Relaxed crystal structures

PtI2Br2 (Cmmm), relaxed in rev-vdW-DF2:
{"group": "Cmmm", "cell": {"a": 8.325, "b": 8.987, "c": 4.003}, "sites": [["Pt", "2a", 0, 0, 0], ["I", "4j", 0, 0.2015, 0.5], ["Br", "4g", 0.3015, 0, 0]]}

PtI4 (C2/c), relaxed in rev-vdW-DF2:
{"group": "C2/c", "cell": {"a": 12.591, "b": 7.932, "c": 6.91, "beta": 88.98}, "sites": [["Pt", "4e", 0, 0.1235, 0.25], ["I", "8f", 0.1205, 0.1214, 0.9228], ["I", "8f", 0.8744, 0.3633, 0.1085]]}

PtI4 (Cmmm), relaxed in rev-vdW-DF2:
{"group": "Cmmm", "cell": {"a": 8.838, "b": 9.363, "c": 4.021}, "sites": [["Pt", "2a", 0, 0, 0], ["I", "4j", 0, 0.1931, 0.5], ["I", "4g", 0.3114, 0, 0]]}

PtI2Br2 (Cmmm), relaxed in rev-vdW-DF2:
{"group": "Cmmm", "cell": {"a": 8.808, "b": 9.354, "c": 3.697}, "sites": [["Pt", "2a", 0, 0, 0], ["Br", "4j", 0, 0.1817, 0.5], ["I", "4g", 0.3211, 0, 0]]}

PtI2Br2 (I4/mmm), relaxed in rev-vdW-DF2:
{"group": "I4/mmm", "cell": {"a": 5.581, "c": 9.449}, "sites": [["Pt", "2a", 0, 0, 0], ["I", "4c", 0, 0.5, 0], ["Br", "4e", 0, 0, 0.2591]]}

Pt2Te3 (P-3m1), relaxed in rev-vdW-DF2:
{"group": "P-3m1", "cell": {"a": 8.101, "c": 5.02}, "sites": [["Pt", "1a", 0, 0, 0], ["Pt", "3e", 0.5, 0, 0], ["Te", "6i", 0.8288, 0.1712, 0.2456]]}

PdPtI8 (Cmmm), relaxed in rev-vdW-DF2:
{"group": "Cmmm", "cell": {"a": 8.821, "b": 9.436, "c": 8.043}, "sites": [["Pt", "2a", 0, 0, 0], ["Pd", "2d", 0, 0, 0.5], ["I", "8n", 0, 0.1901, 0.2511], ["I", "4g", 0.309, 0, 0], ["I", "4h", 0.3288, 0, 0.5]]}

PdPtI8 (Pmmm), relaxed in rev-vdW-DF2:
{"group": "Pmmm", "cell": {"a": 8.817, "b": 9.444, "c": 4.018}, "sites": [["Pt", "1a", 0, 0, 0], ["Pd", "1f", 0.5, 0.5, 0], ["I", "2n", 0, 0.191, 0.5], ["I", "2p", 0.5, 0.3112, 0.5], ["I", "2i", 0.3109, 0, 0], ["I", "2k", 0.173, 0.5, 0]]}
